Relaxed surfaces of Bi2Te4Ba7 (P1)

Miller indices refer to the conventional cell with roughly a = 8.9 Å, b = 8.9 Å, c = 8.9 Å, alpha = 109.5°, beta = 109.5°, gamma = 109.5°. A slab's termination, or an adsorbate's site, needn't be the most stable one. Unless it was free, the lattice is the bulk crystal's, which may come from another functional.

A (-111) slab (14 Ba, 4 Bi and 8 Te atoms), relaxed in r2SCAN+rVV10 with the first 11 atoms held:
26
Lattice="10.378 0 0 -0.0217 10.4007 0 0 0 25.9111" pbc="T T F"
Ba 9.339 4.345 10.955
Ba 0.855 0.541 11.465
Bi 0.047 7.579 11.451
Ba 3.433 6.946 12.073
Ba 7.107 8.444 12.124
Te 4.111 10.372 12.773
Te 6.467 5.208 13.138
Ba 7.099 1.834 13.686
Ba 3.348 3.306 13.661
Bi -0.006 2.721 14.269
Ba 9.761 6.256 14.701
Te 1.513 10.082 8.064
Ba 2.41 6.853 8.394
Ba 8.74 8.963 8.507
Bi 5.529 7.73 9.166
Ba 4.508 0.753 9.362
Te 2.427 3.772 10.343
Te 7.879 1.217 10.409
Te 2.794 6.548 15.534
Te 7.402 9.045 15.653
Ba 4.065 9.74 16.012
Ba 6.089 5.781 16.522
Bi 4.945 2.513 16.784
Ba 8.239 1.729 17.311
Ba 1.743 3.872 17.285
Te 9.036 4.935 18.019
